Relaxed structures: P6/mmm NbB2(0001) on P4/nmm SnO(001)

5 cells of NbB2(0001) on 3 of SnO(001), with [1-100] along [110]; the film is strained by +4.0% and +0.1% in the plane and −1.3% along its normal. The learned potential PET-MAD placed the film on the substrate, for up to three pairs of terminations. DFT then relaxed up to 6 Å on each side of the interface, with the rest of the substrate held and the rest of the film rigid, and the same atoms of each slab alone.

The strained slab of P6/mmm NbB2(0001) alone (40 B and 20 Nb atoms), relaxed in r2SCAN+rVV10:
60
Lattice="3.7972 3.7972 0 -7.5945 3.7972 0 0 0 25.6" pbc="T T F"
Nb -0.787 0.757 7.174
Nb -3.066 3.035 7.174
Nb -0.028 3.795 7.174
Nb -5.344 5.314 7.174
Nb -2.306 6.073 7.174
B 0.481 2.028 8.625
B -1.296 2.524 8.625
B 1.742 3.284 8.625
B -4.835 3.547 8.625
B -6.612 4.043 8.625
B -1.797 4.307 8.625
B -3.575 4.803 8.625
B 1.241 5.066 8.625
B -0.537 5.562 8.625
B -4.076 6.585 8.625
Nb -0.787 0.757 10.294
Nb -3.066 3.036 10.294
Nb -0.028 3.795 10.294
Nb -5.344 5.314 10.294
Nb -2.306 6.074 10.294
B 0.48 2.026 11.926
B -1.295 2.527 11.926
B 1.743 3.286 11.926
B -4.836 3.545 11.926
B -6.611 4.045 11.926
B -1.798 4.304 11.926
B -3.573 4.805 11.926
B 1.24 5.064 11.926
B -0.536 5.564 11.926
B -4.077 6.582 11.926
Nb -0.787 0.757 13.565
Nb -3.065 3.036 13.565
Nb -0.027 3.795 13.565
Nb -5.344 5.314 13.565
Nb -2.306 6.074 13.565
B 0.478 2.024 15.205
B -1.296 2.526 15.205
B 1.742 3.285 15.205
B -4.838 3.543 15.205
B -6.612 4.045 15.205
B -1.8 4.302 15.205
B -3.575 4.804 15.205
B 1.238 5.062 15.205
B -0.537 5.564 15.205
B -4.079 6.58 15.205
Nb -0.788 0.754 16.858
Nb -3.066 3.032 16.858
Nb -0.028 3.792 16.858
Nb -5.344 5.31 16.858
Nb -2.306 6.07 16.858
B 0.483 2.025 18.46
B -1.299 2.524 18.464
B 1.739 3.283 18.464
B -4.833 3.544 18.46
B -6.615 4.043 18.464
B -1.796 4.303 18.46
B -3.577 4.802 18.464
B 1.242 5.063 18.46
B -0.539 5.562 18.464
B -4.074 6.582 18.46

The interface (40 B, 20 Nb, 30 O and 30 Sn atoms), relaxed in r2SCAN+rVV10:
120
Lattice="3.7972 3.7972 0 -7.5945 3.7972 0 0 0 48" pbc="T T F"
Sn -3.802 1.901 6.559
Sn -0.005 1.901 6.559
Sn -3.802 5.698 6.559
O -0.006 0.003 7.721
O -1.905 1.902 7.721
O 1.893 1.902 7.721
O -3.803 3.801 7.721
O -0.006 3.801 7.721
O -1.905 5.699 7.721
Sn -5.7 3.8 8.873
Sn -1.903 3.8 8.873
Sn 1.894 3.8 8.873
Sn -3.797 1.899 11.465
Sn 0 1.899 11.465
Sn -3.797 5.696 11.465
O 0 0 12.616
O -1.899 1.899 12.616
O 1.899 1.899 12.616
O -3.797 3.797 12.616
O 0 3.797 12.616
O -1.899 5.696 12.616
Sn -5.696 3.797 13.768
Sn -1.899 3.797 13.768
Sn 1.899 3.797 13.768
Sn -3.797 1.899 16.235
Sn 0 1.899 16.235
Sn -3.797 5.696 16.235
O 0 0 17.387
O -1.899 1.899 17.387
O 1.899 1.899 17.387
O -3.797 3.797 17.387
O 0 3.797 17.387
O -1.899 5.696 17.387
Sn -5.696 3.797 18.539
Sn -1.899 3.797 18.539
Sn 1.899 3.797 18.539
Sn -3.797 1.899 21.006
Sn 0 1.899 21.006
Sn -3.797 5.696 21.006
O 0 0 22.158
O -1.899 1.899 22.158
O 1.899 1.899 22.158
O -3.797 3.797 22.158
O 0 3.797 22.158
O -1.899 5.696 22.158
Sn -5.696 3.797 23.309
Sn -1.899 3.797 23.309
Sn 1.899 3.797 23.309
Sn -3.778 1.897 25.686
Sn -0.007 1.923 25.691
Sn -3.805 5.697 25.671
O -1.912 5.72 26.806
O -3.783 7.585 26.822
O -1.868 1.876 26.873
O 1.88 1.917 26.9
O -3.784 3.787 26.897
O -0.029 3.834 26.878
Sn -5.708 3.784 27.913
Sn -1.899 3.83 27.964
Sn 1.921 3.807 27.962
B -1.847 3.014 30.127
B 3.003 3.318 30.137
B 1.121 3.85 30.132
B -5.398 4.104 30.113
B -2.389 4.913 30.123
B -4.12 5.38 30.143
B 0.388 0.815 30.172
B -3.149 1.807 30.16
B -0.1 2.551 30.164
B -1.086 6.088 30.166
Nb -1.368 1.286 31.811
Nb 1.684 2.072 31.773
Nb -3.63 3.588 31.768
Nb -0.616 4.334 31.804
Nb -2.86 6.638 31.823
B 0.416 0.799 33.409
B -3.135 1.814 33.403
B -0.092 2.569 33.403
B -1.875 3.07 33.401
B 2.947 3.338 33.406
B 1.165 3.825 33.405
B -5.395 4.104 33.4
B -2.365 4.853 33.402
B -4.14 5.356 33.4
B -1.102 6.117 33.408
Nb -1.357 1.306 35.043
Nb 1.68 2.066 35.043
Nb -3.636 3.584 35.043
Nb -0.598 4.344 35.043
Nb -2.876 6.622 35.043
B 0.413 0.797 36.682
B -3.128 1.815 36.682
B -0.09 2.575 36.682
B -1.866 3.075 36.682
B 2.947 3.334 36.682
B 1.172 3.835 36.682
B -5.407 4.093 36.682
B -2.369 4.853 36.682
B -4.144 5.354 36.682
B -1.106 6.113 36.682
Nb -1.357 1.306 38.299
Nb 1.681 2.066 38.299
Nb -3.635 3.584 38.299
Nb -0.597 4.344 38.299
Nb -2.875 6.622 38.299
B 0.413 0.796 39.996
B -3.128 1.814 39.999
B -0.09 2.574 39.999
B -1.866 3.074 39.996
B 2.948 3.333 39.999
B 1.172 3.834 39.996
B -5.406 4.093 39.999
B -2.369 4.852 39.999
B -4.144 5.353 39.996
B -1.106 6.112 39.996
Nb -1.356 1.305 41.471
Nb 1.682 2.064 41.471
Nb -3.634 3.583 41.471
Nb -0.596 4.343 41.471
Nb -2.875 6.621 41.471

The strained slab of P6/mmm NbB2(0001) alone (40 B and 20 Nb atoms), relaxed in r2SCAN+rVV10:
60
Lattice="3.7972 3.7972 0 -7.5945 3.7972 0 0 0 25.6" pbc="T T F"
B 0.412 0.806 7.16
B -3.127 1.822 7.16
B -0.089 2.582 7.16
B -1.866 3.083 7.16
B 2.949 3.34 7.16
B 1.172 3.844 7.16
B -5.406 4.101 7.16
B -2.367 4.86 7.16
B -4.144 5.362 7.16
B -1.106 6.122 7.16
Nb -1.357 1.314 8.803
Nb 1.681 2.073 8.804
Nb -3.636 3.592 8.803
Nb -0.598 4.352 8.803
Nb -2.876 6.63 8.803
B 0.411 0.807 10.394
B -3.125 1.821 10.394
B -0.087 2.58 10.394
B -1.867 3.086 10.394
B 2.95 3.339 10.394
B 1.17 3.845 10.394
B -5.404 4.099 10.394
B -2.366 4.858 10.394
B -4.146 5.364 10.394
B -1.108 6.123 10.394
Nb -1.357 1.314 12.036
Nb 1.681 2.073 12.036
Nb -3.635 3.592 12.036
Nb -0.598 4.352 12.036
Nb -2.876 6.63 12.036
B 0.413 0.805 13.675
B -3.128 1.823 13.675
B -0.09 2.582 13.675
B -1.865 3.083 13.675
B 2.948 3.342 13.675
B 1.173 3.842 13.675
B -5.406 4.101 13.675
B -2.368 4.861 13.675
B -4.144 5.361 13.675
B -1.106 6.121 13.675
Nb -1.356 1.314 15.292
Nb 1.682 2.073 15.292
Nb -3.634 3.592 15.292
Nb -0.597 4.352 15.292
Nb -2.875 6.63 15.292
B 0.413 0.804 16.989
B -3.128 1.822 16.992
B -0.09 2.582 16.992
B -1.865 3.082 16.989
B 2.948 3.341 16.992
B 1.173 3.841 16.989
B -5.406 4.1 16.992
B -2.368 4.86 16.992
B -4.144 5.36 16.989
B -1.106 6.12 16.989
Nb -1.356 1.312 18.464
Nb 1.682 2.072 18.464
Nb -3.634 3.591 18.464
Nb -0.596 4.35 18.464
Nb -2.874 6.629 18.464
